Relaxed structures from a DFT study of Co(CO)3(NO) adsorbed on bare Mo(110)

They can include metastable forms and reference structures, such as a clean host or a free molecule. Learned potentials proposed many of the starting structures, and made any amorphous part.

A slab (C3CoMo64NO4), relaxed in r2SCAN+rVV10 with the first 32 atoms held:
73
Lattice="10.8912 0 0 -3.6304 10.2683 0 0 0 28" pbc="T T F"
Mo 0.908 1.284 5
Mo 3.63 1.284 5
Mo 6.353 1.284 5
Mo 9.076 1.284 5
Mo 0 3.851 5
Mo 2.723 3.851 5
Mo 5.446 3.851 5
Mo 8.168 3.851 5
Mo -0.908 6.418 5
Mo 1.815 6.418 5
Mo 4.538 6.418 5
Mo 7.261 6.418 5
Mo -1.815 8.985 5
Mo 0.908 8.985 5
Mo 3.63 8.985 5
Mo 6.353 8.985 5
Mo 0 0 7.223
Mo 2.723 0 7.223
Mo 5.446 0 7.223
Mo 8.168 0 7.223
Mo -0.908 2.567 7.223
Mo 1.815 2.567 7.223
Mo 4.538 2.567 7.223
Mo 7.261 2.567 7.223
Mo -1.815 5.134 7.223
Mo 0.908 5.134 7.223
Mo 3.63 5.134 7.223
Mo 6.353 5.134 7.223
Mo -2.723 7.701 7.223
Mo 0 7.701 7.223
Mo 2.723 7.701 7.223
Mo 5.446 7.701 7.223
Mo 6.389 1.316 9.409
Mo 8.176 3.869 9.436
Mo -0.913 6.393 9.428
Mo 1.791 6.414 9.437
Mo 7.253 6.422 9.448
Mo 0.915 1.27 9.457
Mo 3.622 1.29 9.459
Mo 9.071 1.301 9.456
Mo 0.004 3.839 9.462
Mo 2.719 3.853 9.457
Mo 5.461 3.857 9.456
Mo 4.509 6.424 9.461
Mo -1.799 8.974 9.472
Mo 0.907 8.974 9.457
Mo 3.62 8.98 9.493
Mo 6.347 8.99 9.45
Mo 5.409 0.151 11.586
Mo 1.833 2.53 11.597
Mo -0.891 2.553 11.561
Mo 4.488 2.599 11.578
Mo -1.811 5.135 11.556
Mo 6.356 5.106 11.583
Mo 0.895 5.17 11.581
Mo 3.601 5.156 11.576
Mo -0.015 7.637 11.629
Mo 5.523 7.619 11.65
Mo 8.164 7.688 11.564
Mo 7.263 10.24 11.575
Mo 2.68 0 11.698
Mo 7.243 2.593 11.673
Mo 4.578 10.243 11.658
Mo 2.727 7.694 11.767
N 1.306 8.964 12.903
C 7.082 0.924 13.274
O -0.086 8.92 13.267
C 4.193 8.207 13.355
Co 2.924 9.492 13.685
O 7.131 2.07 13.779
O 5.233 7.734 13.832
C 2.881 9.613 15.44
O 2.874 9.713 16.577

A slab (C3CoMo64NO4), relaxed in r2SCAN+rVV10 with the first 32 atoms held:
73
Lattice="10.8912 0 0 -3.6304 10.2683 0 0 0 28" pbc="T T F"
Mo 0.908 1.284 5
Mo 3.63 1.284 5
Mo 6.353 1.284 5
Mo 9.076 1.284 5
Mo 0 3.851 5
Mo 2.723 3.851 5
Mo 5.446 3.851 5
Mo 8.168 3.851 5
Mo -0.908 6.418 5
Mo 1.815 6.418 5
Mo 4.538 6.418 5
Mo 7.261 6.418 5
Mo -1.815 8.985 5
Mo 0.908 8.985 5
Mo 3.63 8.985 5
Mo 6.353 8.985 5
Mo 0 0 7.223
Mo 2.723 0 7.223
Mo 5.446 0 7.223
Mo 8.168 0 7.223
Mo -0.908 2.567 7.223
Mo 1.815 2.567 7.223
Mo 4.538 2.567 7.223
Mo 7.261 2.567 7.223
Mo -1.815 5.134 7.223
Mo 0.908 5.134 7.223
Mo 3.63 5.134 7.223
Mo 6.353 5.134 7.223
Mo -2.723 7.701 7.223
Mo 0 7.701 7.223
Mo 2.723 7.701 7.223
Mo 5.446 7.701 7.223
Mo 0.886 1.258 9.424
Mo -0.005 3.833 9.443
Mo 2.688 3.817 9.411
Mo 4.558 6.461 9.411
Mo 3.645 8.994 9.443
Mo 6.369 9.012 9.425
Mo 3.62 1.28 9.468
Mo 6.341 1.295 9.473
Mo 9.062 1.293 9.464
Mo 5.473 3.831 9.451
Mo 8.153 3.857 9.473
Mo -0.888 6.389 9.459
Mo 1.81 6.421 9.506
Mo 7.26 6.429 9.468
Mo -1.804 8.977 9.453
Mo 0.941 8.975 9.459
Mo 3.724 5.067 11.428
Mo 10.889 0.001 11.548
Mo 5.442 0.002 11.57
Mo 1.774 2.543 11.594
Mo -0.879 2.585 11.576
Mo 7.188 2.618 11.608
Mo 9.072 5.136 11.57
Mo -2.715 7.708 11.573
Mo 5.454 7.746 11.595
Mo 4.53 10.235 11.576
Mo -0.912 10.257 11.573
Mo 4.532 2.521 11.718
Mo 6.394 5.155 11.718
Mo -0.074 7.753 11.662
Mo 0.923 5.099 11.81
Mo 2.761 7.697 11.812
C 2.572 4.087 13.017
C 4.263 6.48 13.02
N 1.199 6.852 13.068
O 2.995 2.88 13.366
O 5.542 6.482 13.367
Co 2.666 5.813 13.635
O 0.21 7.552 13.689
C 2.909 5.622 15.365
O 3.11 5.459 16.478

A slab (C3CoMo64NO4), relaxed in r2SCAN+rVV10 with the first 32 atoms held:
73
Lattice="10.8912 0 0 -3.6304 10.2683 0 0 0 28" pbc="T T F"
Mo 0.908 1.284 5
Mo 3.63 1.284 5
Mo 6.353 1.284 5
Mo 9.076 1.284 5
Mo 0 3.851 5
Mo 2.723 3.851 5
Mo 5.446 3.851 5
Mo 8.168 3.851 5
Mo -0.908 6.418 5
Mo 1.815 6.418 5
Mo 4.538 6.418 5
Mo 7.261 6.418 5
Mo -1.815 8.985 5
Mo 0.908 8.985 5
Mo 3.63 8.985 5
Mo 6.353 8.985 5
Mo 0 0 7.223
Mo 2.723 0 7.223
Mo 5.446 0 7.223
Mo 8.168 0 7.223
Mo -0.908 2.567 7.223
Mo 1.815 2.567 7.223
Mo 4.538 2.567 7.223
Mo 7.261 2.567 7.223
Mo -1.815 5.134 7.223
Mo 0.908 5.134 7.223
Mo 3.63 5.134 7.223
Mo 6.353 5.134 7.223
Mo -2.723 7.701 7.223
Mo 0 7.701 7.223
Mo 2.723 7.701 7.223
Mo 5.446 7.701 7.223
Mo 6.377 1.309 9.422
Mo -0.014 3.839 9.441
Mo 8.156 3.822 9.425
Mo -0.927 6.379 9.413
Mo 0.939 9.021 9.403
Mo 3.637 9.002 9.436
Mo 0.924 1.27 9.475
Mo 3.641 1.287 9.47
Mo 9.091 1.274 9.462
Mo 2.692 3.861 9.465
Mo 5.429 3.861 9.455
Mo 1.804 6.419 9.511
Mo 4.517 6.439 9.467
Mo 7.26 6.406 9.465
Mo -1.835 8.999 9.46
Mo 6.366 8.979 9.466
Mo 7.268 2.561 11.547
Mo -0.111 7.754 11.496
Mo 5.482 0.023 11.598
Mo -0.901 2.595 11.572
Mo 1.82 2.59 11.583
Mo 4.543 2.583 11.57
Mo 6.347 5.129 11.568
Mo 9.043 5.078 11.6
Mo 5.432 7.696 11.578
Mo -3.551 10.222 11.614
Mo 4.523 10.258 11.57
Mo 2.74 0.034 11.718
Mo 3.7 5.091 11.67
Mo 2.734 7.749 11.735
Mo 8.105 7.693 11.7
Mo 0.907 5.104 11.774
N -0.532 6.317 12.895
C 1.093 8.768 13.023
C 2.474 5.949 13.29
O -1.916 6.322 13.278
O 0.693 9.972 13.397
Co 1.028 7.023 13.629
O 3.428 5.35 13.83
C 0.948 7.171 15.381
O 0.913 7.288 16.516

A slab (C3CoMo64NO4), relaxed in r2SCAN+rVV10 with the first 32 atoms held:
73
Lattice="10.8912 0 0 -3.6304 10.2683 0 0 0 28" pbc="T T F"
Mo 0.908 1.284 5
Mo 3.63 1.284 5
Mo 6.353 1.284 5
Mo 9.076 1.284 5
Mo 0 3.851 5
Mo 2.723 3.851 5
Mo 5.446 3.851 5
Mo 8.168 3.851 5
Mo -0.908 6.418 5
Mo 1.815 6.418 5
Mo 4.538 6.418 5
Mo 7.261 6.418 5
Mo -1.815 8.985 5
Mo 0.908 8.985 5
Mo 3.63 8.985 5
Mo 6.353 8.985 5
Mo 0 0 7.223
Mo 2.723 0 7.223
Mo 5.446 0 7.223
Mo 8.168 0 7.223
Mo -0.908 2.567 7.223
Mo 1.815 2.567 7.223
Mo 4.538 2.567 7.223
Mo 7.261 2.567 7.223
Mo -1.815 5.134 7.223
Mo 0.908 5.134 7.223
Mo 3.63 5.134 7.223
Mo 6.353 5.134 7.223
Mo -2.723 7.701 7.223
Mo 0 7.701 7.223
Mo 2.723 7.701 7.223
Mo 5.446 7.701 7.223
Mo 0.892 1.256 9.427
Mo 9.066 1.288 9.449
Mo 2.701 3.8 9.404
Mo 7.266 6.438 9.438
Mo 4.569 6.452 9.403
Mo 6.379 9.01 9.42
Mo 3.619 1.272 9.45
Mo 6.331 1.304 9.486
Mo -0.006 3.839 9.466
Mo 5.439 3.85 9.507
Mo 8.147 3.88 9.461
Mo -0.889 6.412 9.468
Mo 1.794 6.428 9.457
Mo -1.796 8.971 9.464
Mo 0.921 8.975 9.471
Mo 3.641 8.987 9.459
Mo 3.531 5.201 11.451
Mo -3.623 10.265 11.543
Mo 2.725 0.021 11.578
Mo 1.837 2.522 11.589
Mo 7.344 2.479 11.65
Mo 9.922 2.552 11.578
Mo -1.808 5.114 11.584
Mo 0.076 7.635 11.611
Mo 5.495 7.721 11.584
Mo 8.143 7.674 11.571
Mo 1.816 10.256 11.558
Mo 4.56 10.255 11.568
Mo 0.839 5.102 11.727
Mo 2.712 7.754 11.72
Mo 4.519 2.586 11.85
Mo 6.32 5.125 11.818
C 2.952 3.79 12.996
C 4.598 6.258 12.965
C 6.032 3.59 13.153
O 1.677 3.775 13.372
O 4.252 7.479 13.358
O 6.268 2.376 13.536
Co 4.477 4.575 13.765
N 4.296 4.654 15.384
O 4.079 4.805 16.507

A slab (C3CoMo64NO4), relaxed in rev-vdW-DF2 with the first 32 atoms held:
73
Lattice="10.9054 0 0 -3.6351 10.2817 0 0 0 28.0364" pbc="T T F"
Mo 0.909 1.286 5.007
Mo 3.635 1.286 5.007
Mo 6.361 1.286 5.007
Mo 9.088 1.286 5.007
Mo 0 3.856 5.007
Mo 2.727 3.856 5.007
Mo 5.453 3.856 5.007
Mo 8.179 3.856 5.007
Mo -0.909 6.426 5.007
Mo 1.817 6.426 5.007
Mo 4.544 6.426 5.007
Mo 7.27 6.426 5.007
Mo -1.817 8.997 5.007
Mo 0.909 8.997 5.007
Mo 3.635 8.997 5.007
Mo 6.361 8.997 5.007
Mo 0 0 7.232
Mo 2.727 0 7.232
Mo 5.453 0 7.232
Mo 8.179 0 7.232
Mo -0.909 2.57 7.232
Mo 1.817 2.57 7.232
Mo 4.544 2.57 7.232
Mo 7.27 2.57 7.232
Mo -1.817 5.141 7.232
Mo 0.909 5.141 7.232
Mo 3.635 5.141 7.232
Mo 6.361 5.141 7.232
Mo -2.727 7.711 7.232
Mo 0 7.711 7.232
Mo 2.727 7.711 7.232
Mo 5.453 7.711 7.232
Mo 0.887 1.26 9.433
Mo 2.691 3.823 9.419
Mo 4.563 6.47 9.419
Mo 6.378 9.026 9.433
Mo 3.626 1.284 9.48
Mo 6.349 1.297 9.485
Mo 9.073 1.295 9.476
Mo -0.004 3.84 9.454
Mo 5.479 3.836 9.465
Mo 8.164 3.863 9.485
Mo -0.887 6.396 9.47
Mo 1.813 6.429 9.525
Mo 7.269 6.435 9.48
Mo -1.805 8.987 9.462
Mo 0.944 8.986 9.47
Mo 3.648 9.005 9.454
Mo 3.729 5.074 11.448
Mo 0 0 11.561
Mo 5.452 0 11.59
Mo 1.778 2.547 11.605
Mo -0.88 2.589 11.588
Mo 7.198 2.621 11.626
Mo -1.818 5.141 11.59
Mo -2.721 7.72 11.583
Mo 5.461 7.756 11.605
Mo 4.535 10.248 11.588
Mo -0.915 10.273 11.583
Mo 4.542 2.519 11.735
Mo 6.409 5.159 11.735
Mo -0.073 7.762 11.667
Mo 0.919 5.108 11.831
Mo 2.76 7.712 11.832
C 2.57 4.09 13.028
C 4.27 6.495 13.029
N 1.193 6.868 13.089
O 3.002 2.875 13.381
O 5.559 6.492 13.382
Co 2.666 5.825 13.666
O 0.196 7.573 13.71
C 2.903 5.651 15.412
O 3.087 5.511 16.539

A slab (C3CoMo64NO4), relaxed in vdW-DF2 with the first 32 atoms held:
73
Lattice="11.1831 0 0 -3.7277 10.5435 0 0 0 28.7504" pbc="T T F"
Mo 0.932 1.318 5.134
Mo 3.727 1.318 5.134
Mo 6.523 1.318 5.134
Mo 9.319 1.318 5.134
Mo 0 3.954 5.134
Mo 2.796 3.954 5.134
Mo 5.592 3.954 5.134
Mo 8.387 3.954 5.134
Mo -0.932 6.59 5.134
Mo 1.864 6.59 5.134
Mo 4.66 6.59 5.134
Mo 7.456 6.59 5.134
Mo -1.864 9.226 5.134
Mo 0.932 9.226 5.134
Mo 3.727 9.226 5.134
Mo 6.523 9.226 5.134
Mo 0 0 7.417
Mo 2.796 0 7.417
Mo 5.592 0 7.417
Mo 8.387 0 7.417
Mo -0.932 2.636 7.417
Mo 1.864 2.636 7.417
Mo 4.66 2.636 7.417
Mo 7.456 2.636 7.417
Mo -1.864 5.272 7.417
Mo 0.932 5.272 7.417
Mo 3.727 5.272 7.417
Mo 6.523 5.272 7.417
Mo -2.796 7.907 7.417
Mo 0 7.907 7.417
Mo 2.796 7.907 7.417
Mo 5.592 7.907 7.417
Mo 0.91 1.291 9.675
Mo 3.716 1.318 9.726
Mo 6.51 1.331 9.728
Mo 9.304 1.329 9.717
Mo -0.003 3.937 9.694
Mo 2.757 3.92 9.668
Mo 5.619 3.935 9.707
Mo 8.371 3.962 9.727
Mo -0.907 6.558 9.716
Mo 4.678 6.637 9.668
Mo 7.451 6.601 9.726
Mo -1.85 9.216 9.705
Mo 0.97 9.213 9.716
Mo 3.743 9.234 9.694
Mo 6.541 9.255 9.675
Mo 1.856 6.596 9.772
Mo 3.827 5.202 11.745
Mo -0.001 0.001 11.858
Mo 1.801 2.615 11.906
Mo -0.897 2.652 11.883
Mo 7.373 2.694 11.925
Mo -1.854 5.264 11.884
Mo -2.792 7.922 11.875
Mo 5.59 7.974 11.906
Mo -0.945 10.535 11.875
Mo 1.874 10.536 11.884
Mo 4.656 10.505 11.883
Mo 4.675 2.576 12.025
Mo 6.585 5.277 12.025
Mo -0.094 7.974 11.978
Mo 0.936 5.236 12.141
Mo 2.831 7.916 12.14
C 2.625 4.208 13.388
C 4.364 6.666 13.387
N 1.239 7.032 13.4
O 3.051 2.994 13.727
O 5.651 6.669 13.726
Co 2.748 5.965 14.05
O 0.218 7.754 14.042
C 2.975 5.808 15.838
O 3.155 5.684 16.969
